Relaxed point defects in MgZnO2 (Pna21)

Each is one defect in a periodic cell, named by the atoms that it adds and removes. Nearby atoms may have rearranged, and its site needn't be the most stable one. Unless it was free, the lattice is the bulk crystal's, which may come from another functional.

O in place of one Zn atom (Mg16O33Zn15, charge -1, atomic moments summing to 0.9 μB), loosely relaxed in r2SCAN:
64
Lattice="-5.644 -6.4945 5.1538 5.644 -6.4945 5.1538 -5.644 6.4945 5.1538" pbc="T T T"
O 0.469 -2.419 2.003
Mg -0.502 -0.831 2.604
O -3.101 -2.438 4.478
O -3.279 -5.655 4.56
O 2.36 -5.638 4.581
O -0.441 -4.068 4.575
O -0.455 -0.794 4.561
O -3.292 0.833 4.572
Mg -2.326 -4.042 5.147
Mg -2.373 2.445 5.135
Mg -5.093 -5.681 5.212
Mg 0.497 -5.665 5.168
Mg 3.266 -4 5.192
Zn 0.45 -2.423 5.17
Zn -2.378 -0.823 5.154
Mg -5.159 0.782 5.152
Zn -5.176 4.069 5.168
O -5.74 -3.503 5.308
O -2.364 -7.318 7.136
O 3.299 -7.302 7.132
O 0.481 -5.683 7.123
O -2.34 -4.052 7.123
O -5.165 0.813 7.13
O -2.382 2.471 7.107
O -5.183 -5.724 7.168
O 3.272 -4.047 7.15
O 0.467 -2.416 7.161
O -2.323 -0.795 7.159
Mg -3.312 -8.912 7.743
Mg 2.325 -8.92 7.72
Mg -0.47 -7.315 7.721
Zn 2.352 -5.696 7.747
Zn -6.108 -4.061 7.732
O -5.161 -2.42 7.7
Mg -3.264 -2.424 7.726
Mg -6.134 -0.789 7.725
Mg -0.463 -0.79 7.749
Zn -3.284 0.821 7.744
Zn -6.11 2.436 7.744
Zn -3.272 -5.677 7.752
Zn -0.458 -4.071 7.751
O -0.651 -10.884 9.441
O -0.558 -7.146 9.627
O -3.304 -8.917 9.711
O -3.303 -5.637 9.723
O -0.432 -4.057 9.734
O -8.937 -2.431 9.698
O -3.166 -2.429 9.719
O -0.418 -0.772 9.721
O -6.145 -0.711 9.718
O -6.148 -4.105 9.797
Zn -5.139 -2.398 10.043
Zn -2.317 -7.286 10.297
Mg -5.153 -5.695 10.284
Mg -2.301 -4.064 10.312
Zn -7.997 -0.803 10.312
Zn -2.32 -0.776 10.308
O -5.152 -2.389 12.163
O -2.362 -7.315 12.299
O -5.16 -5.699 12.253
O -2.345 -4.049 12.275
Zn -6.086 -4.005 12.569
Mg -3.307 -8.914 12.89
Zn -3.28 -5.673 12.881

O in place of one Zn atom (Mg16O33Zn15, charge -3, atomic moments summing to 0.9 μB), loosely relaxed in r2SCAN:
64
Lattice="-5.644 -6.4945 5.1538 5.644 -6.4945 5.1538 -5.644 6.4945 5.1538" pbc="T T T"
O 0.426 -2.423 2.018
Mg -0.677 -0.94 2.767
O -1.811 -2.447 3.806
O 2.309 -5.69 4.561
O -3.312 -5.617 4.601
O -3.322 0.821 4.595
O -0.365 -4.237 4.723
O -0.379 -0.646 4.74
O -3.664 -2.404 4.957
Mg -2.329 -3.941 5.102
Zn 0.346 -2.444 5.148
Zn -2.372 -0.875 5.136
Mg 0.505 -5.818 5.236
Mg -5.211 -5.669 5.189
Mg 3.24 -4.057 5.172
Mg -5.212 0.798 5.181
Mg -2.377 2.437 5.18
Zn -5.205 4.076 5.2
O 3.182 -7.246 7.031
O 0.454 -8.915 7.089
O -2.381 -4.074 7.111
O -2.421 2.472 7.135
O -2.403 -7.336 7.152
O -5.285 -5.805 7.172
O 0.421 -5.756 7.186
O 3.195 -4.043 7.152
O 0.415 -2.428 7.164
O -2.381 -0.782 7.162
O -5.265 0.858 7.161
O -5.281 -2.443 7.477
Mg -3.396 -2.43 7.548
Zn -3.37 -5.692 7.717
Zn -6.157 -4.095 7.696
Zn -0.501 -4.095 7.71
Mg -6.193 -0.805 7.698
Mg -0.509 -0.775 7.694
Zn -3.365 0.831 7.739
Mg -3.369 -8.925 7.761
Mg 2.318 -8.927 7.762
Mg -0.531 -7.363 7.819
Zn 2.299 -5.683 7.762
Zn -6.268 2.507 7.879
O -3.263 -2.441 9.611
O -0.64 -10.749 9.703
O -3.375 -8.942 9.726
O -0.659 -7.1 9.696
O -3.344 -5.621 9.686
O -6.186 -4.066 9.747
O -0.448 -4.038 9.703
O -8.958 -2.437 9.722
O -6.182 -0.797 9.705
O -0.443 -0.818 9.666
Mg -2.332 -4.05 10.217
Zn -5.173 -2.435 10.166
Zn -2.34 -0.813 10.231
Zn -2.427 -7.296 10.318
Zn -8.034 -0.779 10.327
Mg -5.14 -5.553 10.386
O -2.451 -4.108 12.154
O -2.448 -7.315 12.332
O -5.203 -5.643 12.331
Mg -3.367 -8.927 12.907
Zn -3.335 -5.659 12.918
Zn -6.143 -3.997 12.989

Mg in place of one O atom (Mg17O31Zn16, charge +2), relaxed in r2SCAN:
64
Lattice="-5.644 -6.4945 5.1538 5.644 -6.4945 5.1538 -5.644 6.4945 5.1538" pbc="T T T"
Mg -0.267 -0.418 1.587
O -2.193 2.425 2.014
O 0.343 -2.271 2.066
O -2.168 -0.856 2.053
Mg -1.152 -2.018 3.52
O -3.093 -2.351 4.404
O -3.167 -5.598 4.462
O -0.468 -3.848 4.453
O 2.38 -5.58 4.619
O -3.276 0.865 4.552
O -0.496 -0.863 4.968
Mg 0.475 -5.563 5.11
Zn -5.095 -2.373 5.122
Mg -5.133 0.814 5.107
Mg -2.313 2.471 5.112
Zn -5.109 4.033 5.067
Mg -2.327 -4.027 5.204
Mg 3.417 -4.003 5.196
Zn 0.686 -2.441 5.379
Zn -2.473 -0.672 5.377
O 0.357 -8.806 7.051
O 0.526 -5.652 7.089
O -5.123 -2.459 7.101
O -5.117 0.749 7.082
O -2.456 2.522 7.083
O -2.458 -7.184 7.164
O -2.334 -4.031 7.167
O 0.573 -2.466 7.319
O -2.386 -0.806 7.318
Mg 2.19 -8.877 7.543
Zn -6.027 2.332 7.544
Mg -0.476 -0.864 7.627
Mg -3.366 -8.831 7.745
Mg -0.555 -7.194 7.685
Zn 2.432 -5.671 7.72
Zn -3.562 -5.584 7.716
Zn -5.871 -4.258 7.69
Mg -6.082 -0.854 7.694
Zn -0.457 -4.093 7.773
Mg -3.312 -2.458 7.802
Zn -3.273 0.894 7.796
O -0.427 -10.429 9.609
O -0.416 -7.268 9.649
O -3.227 -8.934 9.711
O -6.077 -4.076 9.736
O -8.885 -2.386 9.735
O -6.107 -0.692 9.659
O -3.308 -5.651 9.759
O -0.457 -4.053 9.773
O -3.306 -2.414 9.774
O -0.41 -0.694 9.861
Zn -2.301 -7.27 10.243
Zn -5.257 -2.37 10.22
Zn -2.426 -0.768 10.238
Mg -2.341 -4.038 10.275
Zn -7.984 -0.734 10.337
Mg -5.156 -5.675 10.4
O -2.294 -7.321 12.239
O -2.298 -3.923 12.259
O -5.153 -5.637 12.505
Zn -3.086 -5.647 12.775
Zn -6.237 -3.896 12.775
Mg -3.159 -8.942 12.925
Mg -5.06 -5.538 14.616

Mg in place of one O atom (Mg17O31Zn16, charge +4), loosely relaxed in r2SCAN:
64
Lattice="-5.644 -6.4945 5.1538 5.644 -6.4945 5.1538 -5.644 6.4945 5.1538" pbc="T T T"
Mg -0.402 -0.61 1.484
O 0.352 -2.283 2.041
O -2.22 -0.861 2.033
Mg -1.192 -2.073 3.511
O -0.476 -3.843 4.447
O -3.107 -2.346 4.416
O -3.197 -5.619 4.517
O -3.279 0.874 4.53
O 2.349 -5.576 4.594
O -0.484 -0.82 4.822
Zn -5.08 3.978 5.03
Mg 0.456 -5.552 5.11
Mg 3.378 -4.006 5.146
Zn -5.081 -2.372 5.084
Mg -5.136 0.807 5.079
Mg -2.338 -4.028 5.179
Mg -2.337 2.454 5.16
Zn 0.658 -2.394 5.342
Zn -2.441 -0.648 5.345
O -5.093 0.762 7.044
O 0.365 -8.87 7.056
O -2.422 -7.25 7.13
O 0.493 -5.673 7.084
O 3.355 -4.068 7.121
O -2.316 -4.004 7.14
O -5.109 -2.428 7.087
O -2.439 2.52 7.113
O 0.531 -2.436 7.279
O -2.38 -0.804 7.284
Mg 2.176 -8.897 7.577
Zn -5.991 2.312 7.57
Mg -0.503 -7.262 7.673
Zn 2.378 -5.695 7.72
Mg -0.502 -0.864 7.679
Mg -6.054 -0.788 7.69
Mg -3.373 -8.858 7.757
Zn -0.402 -4.075 7.757
Mg -3.295 -2.44 7.79
Zn -3.266 0.881 7.772
Zn -2.898 -5.617 7.943
Zn -6.228 -3.737 7.862
O -0.429 -7.28 9.635
O -0.417 -10.469 9.678
O -3.235 -8.907 9.714
O -6.083 -4.094 9.729
O -0.475 -4.063 9.744
O -8.869 -2.408 9.711
O -6.086 -0.711 9.654
O -3.288 -5.635 9.806
O -3.313 -2.439 9.758
O -0.424 -0.704 9.851
Zn -2.514 -0.761 10.194
Zn -2.274 -7.311 10.311
Zn -5.233 -2.364 10.252
Zn -7.962 -0.761 10.283
Mg -5.151 -5.683 10.439
Mg -2.319 -4.001 10.356
O -2.28 -7.317 12.282
O -2.272 -3.912 12.324
O -5.146 -5.654 12.503
Zn -3.067 -5.643 12.813
Zn -6.241 -3.922 12.82
Mg -3.234 -8.909 12.903
Mg -5.067 -5.563 14.55

Mg in place of one O atom (Mg17O31Zn16, charge +3, atomic moments summing to 0.5 μB), loosely relaxed in r2SCAN:
64
Lattice="-5.644 -6.4945 5.1538 5.644 -6.4945 5.1538 -5.644 6.4945 5.1538" pbc="T T T"
Mg -0.312 -0.469 1.557
O -2.185 -0.855 2.041
O 0.345 -2.268 2.054
Mg -1.164 -2.036 3.509
O -0.473 -3.842 4.448
O -3.098 -2.348 4.407
O -3.182 -5.607 4.493
O -3.279 0.869 4.539
O 2.362 -5.58 4.607
O -0.49 -0.849 4.909
Mg 0.463 -5.558 5.104
Zn -5.084 -2.371 5.094
Mg -5.134 0.815 5.098
Mg -2.328 2.465 5.131
Zn -5.107 4.023 5.061
Mg -2.332 -4.024 5.188
Mg 3.394 -4.007 5.17
Zn 0.677 -2.428 5.369
Zn -2.459 -0.659 5.36
O 0.368 -8.831 7.055
O -2.433 -7.231 7.137
O 0.506 -5.662 7.082
O 3.391 -4.07 7.144
O -5.114 -2.456 7.09
O -5.107 0.752 7.068
O -2.445 2.518 7.094
O -2.326 -4.019 7.155
O 0.55 -2.453 7.305
O -2.382 -0.806 7.3
Mg 2.194 -8.886 7.556
Zn -6.013 2.322 7.556
Mg -3.371 -8.85 7.746
Mg -0.53 -7.224 7.681
Zn 2.399 -5.693 7.718
Mg -0.487 -0.862 7.661
Mg -6.071 -0.833 7.686
Zn -3.239 -5.613 7.816
Zn -0.429 -4.087 7.774
Zn -6.053 -4.022 7.77
Mg -3.302 -2.444 7.798
Zn -3.268 0.886 7.786
O -0.426 -10.443 9.639
O -0.419 -7.27 9.644
O -6.094 -0.703 9.649
O -3.231 -8.922 9.708
O -6.078 -4.086 9.733
O -8.885 -2.395 9.727
O -3.305 -5.645 9.774
O -0.465 -4.053 9.765
O -3.31 -2.427 9.767
O -0.423 -0.69 9.866
Zn -5.244 -2.363 10.238
Zn -2.465 -0.764 10.228
Zn -2.286 -7.291 10.269
Mg -2.331 -4.023 10.313
Zn -7.967 -0.75 10.3
Mg -5.156 -5.683 10.428
O -2.29 -7.323 12.253
O -2.288 -3.926 12.286
O -5.149 -5.642 12.507
Zn -3.075 -5.65 12.798
Zn -6.236 -3.901 12.794
Mg -3.197 -8.928 12.92
Mg -5.066 -5.547 14.587

Zn in place of one O atom (Mg16O31Zn17, charge +2), relaxed in r2SCAN:
64
Lattice="-5.644 -6.4945 5.1538 5.644 -6.4945 5.1538 -5.644 6.4945 5.1538" pbc="T T T"
O 0.462 -2.364 1.996
Mg -0.509 -0.814 2.642
O -3.325 0.843 4.55
O 2.361 -5.674 4.576
O -0.445 -4.079 4.557
O -3.301 -2.442 4.559
O -0.449 -0.772 4.614
O -3.443 -5.605 4.743
Mg -2.284 -4.01 5.107
Zn 0.509 -2.461 5.115
Zn -2.404 -0.779 5.123
Mg 0.493 -5.688 5.16
Mg 3.316 -4.08 5.19
Zn -5.181 -2.425 5.16
Mg -5.177 0.81 5.169
Mg -2.396 2.443 5.159
Zn -5.2 4.059 5.158
Zn -4.493 -5.114 6.469
O 0.5 -8.92 7.133
O 0.453 -5.708 7.129
O -2.449 -4.115 7.119
O 0.474 -2.504 7.093
O -2.448 -0.862 7.096
O -5.198 0.788 7.136
O -2.411 2.439 7.122
O -2.313 -7.333 7.199
O 3.314 -7.301 7.151
O 3.286 -4.039 7.164
O -5.213 -2.467 7.159
Mg -0.597 -0.989 7.558
Mg -3.319 -8.933 7.745
Mg -0.424 -7.331 7.742
Zn 2.339 -5.679 7.727
Zn -3.311 0.787 7.747
Zn -6.048 2.446 7.734
Mg 2.345 -8.898 7.752
Zn -0.449 -4.089 7.751
Mg -3.352 -2.451 7.767
Mg -6.122 -0.821 7.766
Zn -6.185 -4.057 7.851
Zn -2.889 -5.773 8.121
O -0.563 -0.934 9.544
O -0.466 -10.565 9.696
O -3.253 -8.952 9.711
O -0.474 -7.296 9.711
O -0.505 -4.085 9.724
O -3.32 -2.461 9.725
O -8.955 -2.411 9.738
O -6.151 -0.782 9.731
O -6.139 -4.088 9.807
O -3.265 -5.672 9.968
Zn -5.2 -2.411 10.302
Zn -8.023 -0.795 10.348
Zn -2.373 -0.818 10.313
Zn -2.306 -7.397 10.41
Mg -5.175 -5.667 10.435
Mg -2.324 -3.988 10.406
O -2.361 -7.342 12.385
O -2.332 -4.015 12.37
O -5.207 -5.735 12.475
Zn -3.19 -5.669 12.789
Zn -6.216 -3.921 12.819
Mg -3.339 -8.949 12.926
Mg -5.306 -5.777 14.486

Zn in place of one O atom (Mg16O31Zn17, charge -2), loosely relaxed in r2SCAN:
64
Lattice="-5.644 -6.4945 5.1538 5.644 -6.4945 5.1538 -5.644 6.4945 5.1538" pbc="T T T"
O 0.419 -2.447 2.274
Mg -0.753 -0.995 2.863
O 2.342 -5.647 4.625
O -0.498 -4.117 4.618
O -3.311 -2.507 4.576
O -3.328 0.893 4.553
O -0.506 -0.833 4.847
Zn 0.572 -2.563 5.108
Zn -2.562 -0.785 5.112
Mg -2.398 2.501 5.135
Mg 0.473 -5.698 5.221
Mg -2.358 -4.094 5.241
Mg 3.386 -4.091 5.219
Zn -5.194 -2.538 5.233
Mg -5.161 0.885 5.217
Zn -5.188 4.469 5.293
Zn -4.977 -6.144 6.55
O -2.552 -0.797 7.041
O 0.594 -2.461 7.051
O -2.472 2.462 7.102
O 0.44 -8.901 7.154
O 3.131 -7.4 7.215
O 0.493 -5.657 7.183
O 3.341 -3.995 7.18
O -2.185 -3.9 7.213
O -5.211 -2.515 7.213
Mg -0.612 -0.946 7.219
O -5.216 0.753 7.177
O -2.241 -7.299 7.288
Zn 2.407 -5.634 7.707
Mg 2.249 -9.014 7.773
Mg -3.309 -8.872 7.755
Mg -0.396 -7.273 7.807
Zn -5.991 -4.332 7.845
Mg -3.332 -2.42 7.787
Mg -6.122 -0.878 7.783
Zn -3.325 0.826 7.802
Zn -6.122 2.371 7.792
Zn -3.183 -5.51 7.894
Zn -0.33 -3.98 7.868
O -0.712 -0.962 9.155
O -8.901 0.913 9.489
O -0.469 -10.592 9.583
O -3.192 -8.968 9.714
O -8.944 -2.369 9.733
O -3.323 -2.39 9.746
O -6.177 -0.76 9.748
O -0.35 -7.295 9.773
O -3.169 -5.617 9.913
O -6.139 -4.034 9.891
O -0.358 -3.922 9.852
Zn -2.258 -7.33 10.282
Mg -5.108 -5.637 10.313
Mg -2.248 -3.92 10.31
Zn -5.202 -2.367 10.318
Zn -2.24 -0.771 10.356
Zn -8.12 -0.684 10.43
O -2.295 -7.355 12.26
O -5.192 -5.694 12.347
O -2.319 -3.974 12.25
Zn -3.126 -5.674 12.69
Zn -6.244 -3.966 12.74
Mg -3.264 -8.903 12.929
Mg -5.23 -5.846 14.426

Zn in place of one O atom (Mg16O31Zn17, charge -4), loosely relaxed in r2SCAN:
64
Lattice="-5.644 -6.4945 5.1538 5.644 -6.4945 5.1538 -5.644 6.4945 5.1538" pbc="T T T"
O 0.464 -2.446 2.015
Mg -0.54 -0.935 2.658
O -3.198 -2.48 4.194
O -3.341 -5.592 4.628
O 2.376 -5.631 4.57
O -0.502 -4.026 4.642
O -0.485 -0.881 4.603
O -3.33 0.709 4.634
Zn -5.157 -2.457 4.837
Mg -5.193 -5.566 5.246
Mg 0.539 -5.575 5.196
Mg -2.406 -3.968 5.198
Mg 3.404 -4.047 5.167
Zn -2.429 -0.968 5.211
Mg -5.188 0.577 5.215
Mg -2.439 2.35 5.184
Zn -5.19 4.017 5.183
Zn 0.505 -2.444 5.253
O -2.465 -7.347 7.137
O 3.311 -7.315 7.12
O 0.52 -5.703 7.109
O 3.198 -4.168 7.132
Zn -5.177 -2.401 7.074
O -2.47 2.418 7.122
O -5.194 -5.943 7.179
O -2.229 -4.042 7.186
O 0.578 -2.424 7.23
O -2.14 -0.806 7.195
O -5.22 0.961 7.174
Mg 2.299 -8.965 7.372
Mg -0.523 -7.338 7.365
Zn -3.32 -5.64 7.734
Zn -3.324 0.704 7.723
Mg -3.33 -8.956 7.777
Zn 2.336 -5.768 7.816
Zn -6.138 -4.276 7.83
Zn -0.343 -4.098 7.793
Mg -0.314 -0.781 7.792
Zn -6.172 2.516 7.817
Mg -2.973 -2.394 7.973
Mg -6.237 -0.476 7.995
O -0.515 -7.278 9.33
O -0.524 -10.672 9.423
O -3.273 -8.974 9.742
O -3.259 -5.754 9.731
O -8.941 -2.5 9.706
Zn -5.206 -2.464 9.698
O -0.367 -0.772 9.741
O -0.372 -4.186 9.774
O -6.238 -4.286 9.878
O -3.027 -2.49 9.93
O -6.248 -0.59 9.958
Zn -2.207 -7.379 10.321
Mg -5.127 -5.785 10.293
Mg -2.239 -4.21 10.314
Zn -8.163 -0.8 10.334
Zn -2.27 -0.72 10.312
O -5.21 -2.46 12.001
O -5.112 -5.717 12.227
O -2.334 -4.121 12.245
O -2.361 -7.273 12.343
Zn -6.146 -4.065 12.614
Mg -3.17 -8.967 12.898
Zn -3.317 -5.654 12.953

Zn in place of one O atom (Mg16O31Zn17, charge -1, atomic moments summing to 0.5 μB), loosely relaxed in r2SCAN:
64
Lattice="-5.644 -6.4945 5.1538 5.644 -6.4945 5.1538 -5.644 6.4945 5.1538" pbc="T T T"
O -2.191 2.443 2.039
O 0.439 -2.478 2.207
Mg -0.722 -1.077 2.878
O -3.317 -5.602 4.457
O -3.318 -2.48 4.54
O -3.329 0.876 4.541
O 2.35 -5.643 4.626
O -0.507 -4.106 4.611
O -0.488 -0.834 4.834
Zn 0.58 -2.572 5.122
Zn -2.549 -0.788 5.126
Mg -2.38 2.468 5.133
Mg 0.479 -5.686 5.21
Mg -2.369 -4.061 5.223
Mg 3.393 -4.087 5.22
Zn -5.209 -2.495 5.192
Mg -5.167 0.867 5.199
Zn -5.195 4.365 5.247
Zn -4.879 -6.263 6.507
O 0.392 -8.84 7.14
O 0.622 -2.487 7.068
O -2.514 -0.789 7.055
O -2.45 2.475 7.098
O 3.203 -7.366 7.191
O 0.486 -5.656 7.172
O -2.225 -3.915 7.199
O -5.182 -2.47 7.176
Mg -0.579 -0.961 7.242
O -5.199 0.752 7.163
O -2.4 -7.179 7.258
Mg 2.222 -8.953 7.738
Zn 2.395 -5.636 7.705
Mg -3.304 -8.873 7.752
Mg -0.504 -7.223 7.774
Zn -5.852 -4.277 7.823
Mg -3.32 -2.396 7.794
Mg -6.112 -0.863 7.775
Zn -3.311 0.835 7.795
Zn -6.116 2.352 7.785
Zn -0.357 -3.99 7.854
Zn -3.287 -5.405 7.984
O -0.698 -0.979 9.191
O -0.469 -10.58 9.592
O -3.19 -8.967 9.715
O -0.407 -7.279 9.737
O -8.931 -2.399 9.734
O -6.167 -0.755 9.743
O -0.387 -3.95 9.838
O -3.328 -2.403 9.76
O -6.128 -4.062 9.854
O -3.185 -5.615 9.954
Zn -2.287 -7.329 10.327
Zn -5.216 -2.383 10.303
Zn -2.262 -0.782 10.335
Mg -5.112 -5.644 10.359
Mg -2.26 -3.927 10.357
Zn -8.078 -0.729 10.374
O -2.306 -7.35 12.307
O -2.343 -3.966 12.303
O -5.186 -5.689 12.379
Zn -3.135 -5.669 12.76
Zn -6.228 -3.942 12.75
Mg -3.219 -8.953 12.929
Mg -5.274 -5.831 14.429

Zn in place of one O atom (Mg16O31Zn17, charge -3, atomic moments summing to 0.5 μB), loosely relaxed in r2SCAN:
64
Lattice="-5.644 -6.4945 5.1538 5.644 -6.4945 5.1538 -5.644 6.4945 5.1538" pbc="T T T"
O 0.475 -2.437 2.001
Mg -0.506 -0.897 2.63
O -3.199 -2.475 4.212
O -3.326 -5.611 4.622
O 2.368 -5.645 4.56
O -0.487 -4.048 4.606
O -0.468 -0.869 4.578
O -3.321 0.72 4.633
Zn -5.153 -2.438 4.844
Mg 3.385 -4.052 5.146
Mg -5.184 -5.592 5.211
Mg 0.539 -5.59 5.201
Mg -2.385 -3.98 5.169
Zn 0.487 -2.451 5.232
Zn -2.401 -0.956 5.185
Mg -5.186 0.617 5.182
Mg -2.44 2.361 5.204
Zn -5.179 4.023 5.166
O -2.461 -7.343 7.139
O 3.33 -7.305 7.126
O 0.517 -5.703 7.117
O 3.211 -4.162 7.115
Zn -5.17 -2.448 7.09
O -2.453 2.431 7.14
O -5.209 -5.829 7.171
O -2.244 -4.061 7.161
O 0.55 -2.427 7.213
O -2.183 -0.81 7.181
O -5.211 0.875 7.161
Mg 2.323 -8.961 7.395
Mg -0.517 -7.339 7.396
Zn -3.307 -5.651 7.736
Zn -3.303 0.732 7.723
Mg -3.327 -8.949 7.783
Zn 2.336 -5.768 7.812
Zn -0.357 -4.101 7.783
Mg -0.344 -0.786 7.779
Zn -6.13 2.492 7.781
Zn -6.233 -4.274 7.908
Mg -2.939 -2.421 7.978
Mg -6.288 -0.512 7.999
O -0.519 -7.27 9.363
O -0.511 -10.657 9.467
O -3.283 -8.971 9.743
O -3.271 -5.735 9.725
O -8.933 -2.5 9.688
O -0.377 -0.778 9.733
O -0.384 -4.168 9.767
Zn -5.191 -2.474 9.764
O -6.233 -4.284 9.902
O -3.041 -2.489 9.932
O -6.229 -0.619 9.948
Zn -2.236 -7.367 10.304
Mg -5.126 -5.787 10.319
Mg -2.244 -4.204 10.33
Zn -8.151 -0.816 10.336
Zn -2.274 -0.724 10.321
O -5.193 -2.455 12.023
O -2.383 -7.272 12.32
O -5.126 -5.714 12.251
O -2.315 -4.127 12.26
Zn -6.131 -4.05 12.654
Mg -3.196 -8.966 12.876
Zn -3.324 -5.65 12.948

One Zn vacancy (Mg40O80Zn39, charge -2), loosely relaxed in r2SCAN:
159
Lattice="0 12.9889 0 5.644 6.4945 -10.3076 -11.2879 6.4945 -5.1538" pbc="T T T"
O -2.344 12.159 -13.467
O -5.175 13.759 -13.478
O -2.333 15.417 -13.471
O -5.174 20.298 -13.472
O -2.348 21.944 -13.488
O -5.173 23.552 -13.459
O -2.33 18.684 -13.45
O -5.184 17.054 -13.12
Mg -3.309 10.556 -12.884
Mg -6.138 12.17 -12.892
Mg -0.48 12.176 -12.883
Zn -3.3 13.803 -12.883
Zn -6.112 15.431 -12.933
Zn -0.449 15.415 -12.896
Mg -3.31 17.052 -12.928
Mg -6.144 18.665 -12.924
Mg -0.467 18.684 -12.895
Zn -3.292 20.296 -12.881
Zn -6.122 21.915 -12.888
Zn -0.46 21.924 -12.885
O -0.493 8.922 -10.893
O -3.299 10.541 -10.909
O 2.316 10.536 -10.912
O -6.118 12.178 -10.92
O -0.487 12.186 -10.91
O -3.302 13.807 -10.885
O 2.306 13.828 -10.893
O -6.153 15.365 -10.871
O -0.471 15.408 -10.899
O -3.245 17.039 -10.91
O 2.371 17.034 -10.906
O -6.153 18.737 -10.907
O -0.461 18.694 -10.92
O -3.301 20.325 -10.884
O 2.314 20.308 -10.888
O -6.126 21.917 -10.896
Zn -5.195 17.048 -10.478
Mg -2.352 8.938 -10.299
Mg 3.311 8.941 -10.3
Zn -5.19 10.554 -10.298
Zn 0.456 10.552 -10.295
Zn -8.009 12.168 -10.314
Zn -2.37 12.178 -10.297
Zn 3.31 12.162 -10.314
Mg -5.177 13.79 -10.311
Mg 0.466 13.796 -10.309
Mg -8.003 15.412 -10.31
Mg -2.341 15.423 -10.33
Mg 3.321 15.401 -10.326
Zn 0.474 17.05 -10.338
Zn -8.017 18.677 -10.311
Zn -2.358 18.677 -10.331
Zn 3.305 18.701 -10.328
Mg -5.174 20.307 -10.312
Mg 0.466 20.305 -10.309
Mg -7.997 21.92 -10.32
O -8.012 8.939 -8.361
O -2.366 15.432 -8.355
O 3.278 15.435 -8.35
O -5.189 17.063 -8.401
O 3.284 5.665 -8.33
O 0.442 7.294 -8.339
O 3.25 8.932 -8.323
O -2.372 8.955 -8.329
O -5.189 10.569 -8.305
O 0.452 10.566 -8.305
O -8.009 12.165 -8.341
O -2.365 12.155 -8.308
O 3.25 12.162 -8.307
O -5.189 13.768 -8.334
O 0.44 13.783 -8.339
O -8.022 15.437 -8.333
O 0.462 17.064 -8.345
O -8.013 18.656 -8.316
O -2.361 18.667 -8.333
O -5.187 20.293 -8.337
Zn -6.114 15.436 -7.782
Zn -0.477 15.433 -7.752
Mg 2.328 17.045 -7.761
Mg -3.333 17.05 -7.795
Mg -6.134 18.663 -7.775
Mg -0.496 18.666 -7.753
Zn -3.303 7.308 -7.737
Zn 2.342 7.296 -7.738
Zn -6.147 8.934 -7.712
Zn -0.482 8.929 -7.723
Mg 2.328 10.548 -7.721
Mg -8.968 10.55 -7.674
Mg -3.328 10.555 -7.711
Mg -6.159 12.171 -7.702
Mg -0.498 12.176 -7.725
Zn -8.946 13.787 -7.721
Zn -3.304 13.802 -7.736
Zn 2.34 13.798 -7.744
Mg -8.962 17.048 -7.729
Zn -8.952 20.305 -7.73
O 2.355 4.042 -5.797
O -0.466 5.69 -5.792
O -8.672 10.543 -5.805
O -0.479 12.193 -5.758
O 2.331 13.822 -5.756
O -6.101 15.419 -5.771
O -0.469 15.42 -5.773
O -8.911 17.034 -5.756
O -3.291 17.036 -5.816
O -6.099 18.674 -5.79
O -8.918 7.308 -5.738
O -3.278 7.314 -5.748
O 2.33 7.308 -5.75
O -6.07 8.882 -5.726
O -0.48 8.915 -5.736
O -3.287 10.537 -5.741
O 2.331 10.535 -5.746
O -6.057 12.226 -5.74
O -8.922 13.837 -5.735
O -3.273 13.825 -5.748
Zn 0.475 4.061 -5.16
Zn -2.345 5.667 -5.172
Mg -5.14 7.277 -5.156
Mg 0.47 7.293 -5.161
Zn -5.203 10.558 -5.154
Mg -5.136 13.828 -5.153
Mg 0.471 13.812 -5.162
Mg -7.962 15.427 -5.157
Mg -2.328 15.445 -5.177
Zn -5.166 17.046 -5.172
Zn -7.988 18.675 -5.156
Mg -10.799 7.328 -5.148
Mg -7.967 8.93 -5.147
Mg -2.343 8.924 -5.142
Zn 0.447 10.557 -5.133
Zn -8.011 12.169 -5.15
Zn -2.364 12.181 -5.137
Mg -10.799 13.781 -5.146
Zn -10.802 17.047 -5.148
O -5.17 4.078 -3.177
O 0.474 4.076 -3.2
O -2.349 5.656 -3.197
O -5.161 7.276 -3.185
O 0.465 7.284 -3.204
O -2.351 8.941 -3.173
O -5.16 10.568 -3.154
O 0.454 10.571 -3.15
O -5.159 13.804 -3.18
O 0.47 13.788 -3.212
O -2.365 15.46 -3.224
O -2.347 12.173 -3.149
Mg -3.298 4.06 -2.573
Zn -3.262 7.283 -2.559
Zn -0.454 8.905 -2.556
Mg -3.292 10.555 -2.569
Mg -0.475 12.205 -2.556
Zn -3.257 13.84 -2.563
Zn -0.45 2.472 -2.505
Mg -0.477 5.662 -2.525
O -0.589 2.226 -0.646
O -0.586 5.888 -0.648
O -0.448 8.938 -0.575
O -0.444 12.168 -0.588
